Relaxed crystal structures

CoCrO(PO4) (C2/c), relaxed in r2SCANh:
{"group": "C2/c", "cell": {"a": 7.543, "b": 7.505, "c": 7.14, "beta": 122.23}, "sites": [["Cr", "4b", 0, 0.5, 0], ["Co", "4c", 0.25, 0.25, 0], ["P", "4e", 0, 0.128, 0.25], ["O", "4e", 0, 0.6087, 0.25], ["O", "8f", 0.0282, 0.2468, 0.0936], ["O", "8f", 0.8091, 0.0047, 0.1316]]}

FeCrO4F (C2/c), relaxed in r2SCAN+U:
{"group": "C2/c", "cell": {"a": 7.65, "b": 7.436, "c": 7.507, "beta": 119.98}, "sites": [["Fe", "4b", 0, 0.5, 0], ["Cr", "4e", 0, 0.1148, 0.25], ["F", "4e", 0, 0.57, 0.25], ["O", "8f", 0.2019, -0.0123, 0.3436], ["O", "8f", -0.0122, 0.2439, 0.0673]]}
